Relaxed crystal structures

CrAl2 (I4/mmm), relaxed in r2SCAN:
{"group": "I4/mmm", "cell": {"a": 3.046, "c": 9.122}, "sites": [["Cr", "2a", 0, 0, 0], ["Al", "4e", 0, 0, 0.3414]]}

CrAl2 (I4/mmm), no spin, relaxed in r2SCAN:
{"group": "I4/mmm", "cell": {"a": 3.056, "c": 8.742}, "sites": [["Cr", "2a", 0, 0, 0], ["Al", "4e", 0, 0, 0.3456]]}

TiCrAl6 (P4/mmm), relaxed in r2SCAN:
{"group": "P4/mmm", "cell": {"a": 3.821, "c": 8.291}, "sites": [["Cr", "1a", 0, 0, 0], ["Al", "1c", 0.5, 0.5, 0], ["Ti", "1d", 0.5, 0.5, 0.5], ["Al", "1b", 0, 0, 0.5], ["Al", "4i", 0, 0.5, 0.2447]]}

Ti2Al5Si (I-4m2), relaxed in r2SCAN:
{"group": "I-4m2", "cell": {"a": 3.828, "c": 16.492}, "sites": [["Ti", "4e", 0, 0, 0.1252], ["Al", "4e", 0, 0, 0.3772], ["Si", "2c", 0, 0.5, 0.25], ["Al", "2d", 0, 0.5, 0.75], ["Al", "4f", 0, 0.5, 0.0001]]}
